Relaxed crystal structures

ReOsIr2 (Cmcm), no spin, relaxed in PBE:
{"group": "Cmcm", "cell": {"a": 5.49, "b": 9.607, "c": 4.385}, "sites": [["Re", "4c", 0, 0.3313, 0.25], ["Os", "4c", 0, 0.8319, 0.25], ["Ir", "8g", 0.2506, 0.0832, 0.25]]}

CrIr3 (P63/mmc), relaxed in PBE:
{"group": "P6_3/mmc", "cell": {"a": 5.439, "c": 4.311}, "sites": [["Cr", "2c", "1/3", "2/3", 0.25], ["Ir", "6h", 0.8313, 0.6626, 0.25]]}
